Relaxed structures from a DFT study of the reaction H* + H* → H2(g) (recombinative desorption) at neighbouring atoms of two dimers in one row (Si-H and Si-H) on otherwise clean Si0.75Ge0.25(001)-2×1

They can include metastable forms and reference structures, such as a clean host or a free molecule. Learned potentials proposed many of the starting structures, and made any amorphous part.

A slab (Ge28H34Si84), relaxed in r2SCAN+rVV10 with the first 64 atoms held:
146
Lattice="15.5313 0 0 0 15.5313 0 0 0 25" pbc="T T F"
H 1.941 0.808 6.032
H 5.824 0.808 6.032
H 9.707 0.808 6.032
H 13.59 0.77 6
H 1.941 3.074 6.032
H 5.824 3.074 6.032
H 9.707 3.074 6.032
H 13.59 3.112 6
H 1.941 4.691 6.032
H 5.824 4.691 6.032
H 9.707 4.653 6
H 13.59 4.653 6
H 1.941 6.957 6.032
H 5.824 6.957 6.032
H 9.707 6.995 6
H 13.59 6.995 6
H 1.941 8.536 6
H 5.824 8.574 6.032
H 9.707 8.574 6.032
H 13.59 8.574 6.032
H 5.824 10.84 6.032
H 9.707 10.84 6.032
H 13.59 10.84 6.032
H 1.941 10.878 6
H 1.941 12.457 6.032
H 5.824 12.457 6.032
H 9.707 12.457 6.032
H 13.59 12.457 6.032
H 1.941 14.723 6.032
H 5.824 14.723 6.032
H 9.707 14.723 6.032
H 13.59 14.723 6.032
Si 1.941 1.941 7
Si 5.824 1.941 7
Si 9.707 1.941 7
Ge 13.59 1.941 7
Si 1.941 5.824 7
Si 5.824 5.824 7
Ge 9.707 5.824 7
Ge 13.59 5.824 7
Ge 1.941 9.707 7
Si 5.824 9.707 7
Si 9.707 9.707 7
Si 13.59 9.707 7
Si 1.941 13.59 7
Si 5.824 13.59 7
Si 9.707 13.59 7
Si 13.59 13.59 7
Si 0 1.941 8.373
Ge 3.883 1.941 8.373
Si 7.766 1.941 8.373
Si 11.649 1.941 8.373
Ge 0 5.824 8.373
Si 3.883 5.824 8.373
Si 7.766 5.824 8.373
Si 11.649 5.824 8.373
Si 0 9.707 8.373
Si 3.883 9.707 8.373
Si 7.766 9.707 8.373
Si 11.649 9.707 8.373
Ge 0 13.59 8.373
Ge 3.883 13.59 8.373
Si 7.766 13.59 8.373
Si 11.649 13.59 8.373
Si 7.751 0.002 9.732
Si 15.512 0.027 9.748
Si 3.883 3.906 9.744
Si 7.684 3.888 9.712
Si 11.675 3.882 9.712
Si 15.483 3.854 9.742
Si 0.022 7.793 9.735
Si 3.931 7.768 9.717
Si 3.882 11.627 9.734
Si 7.746 11.643 9.719
Si 11.655 11.645 9.711
Si 15.508 11.625 9.732
Ge 3.94 -0.001 9.806
Ge 11.696 -0.001 9.771
Ge 7.744 7.762 9.768
Ge 11.682 7.768 9.759
Si 1.928 0.011 11.038
Si 1.908 3.877 11.012
Ge 9.672 3.88 11.015
Si 1.984 7.773 11.003
Si 9.704 11.62 11.003
Si 1.923 11.651 11.013
Si 9.692 15.525 11.05
Si 9.724 7.761 11.091
Si 13.642 0.009 11.217
Si 13.566 3.84 11.158
Si 5.787 3.894 11.16
Si 5.801 7.758 11.184
Ge 13.66 7.793 11.224
Ge 5.81 11.669 11.187
Ge 13.578 11.657 11.187
Si 5.889 15.522 11.214
Si 1.931 1.944 12.346
Si 1.932 5.825 12.321
Si 1.944 9.711 12.337
Si 1.94 13.598 12.337
Si 9.712 13.557 12.311
Si 9.689 1.923 12.385
Si 9.691 5.826 12.391
Si 9.718 9.71 12.377
Si 13.55 1.942 12.594
Ge 5.788 1.957 12.613
Ge 5.801 5.82 12.626
Ge 13.63 5.768 12.623
Ge 5.819 9.679 12.645
Si 5.825 13.62 12.622
Si 13.636 13.617 12.606
Si 13.623 9.734 12.656
Si 7.882 13.555 13.823
Si 3.727 1.85 13.889
Si 11.537 1.855 13.871
Ge 0.057 2.042 13.907
Si 0.156 5.708 13.897
Si 11.563 5.82 13.864
Si 3.728 5.925 13.875
Si 3.743 9.56 13.89
Si 7.904 9.718 13.879
Si 11.578 9.726 13.858
Si 0.13 9.831 13.884
Si 0.117 13.478 13.87
Si 3.776 13.735 13.851
Ge 11.562 13.67 13.854
Ge 7.842 2.079 13.988
Ge 7.889 5.782 13.96
Si 8.808 0.022 14.613
Si 2.86 3.889 14.613
Si 0.992 7.774 14.61
Si 0.983 15.507 14.639
Si 10.64 3.853 14.666
Ge 2.909 11.657 14.666
Si 10.922 11.662 14.982
Si 8.462 7.802 15.109
Ge 10.919 7.775 15.102
Si 8.531 11.657 15.064
Si 11.024 0.02 15.297
Si 3.207 7.745 15.322
Si 0.608 11.66 15.347
Si 0.655 3.907 15.377
Ge 3.278 0.006 15.461
Ge 8.386 3.923 15.598
H 7.967 7.837 16.516
H 8.009 11.691 16.46
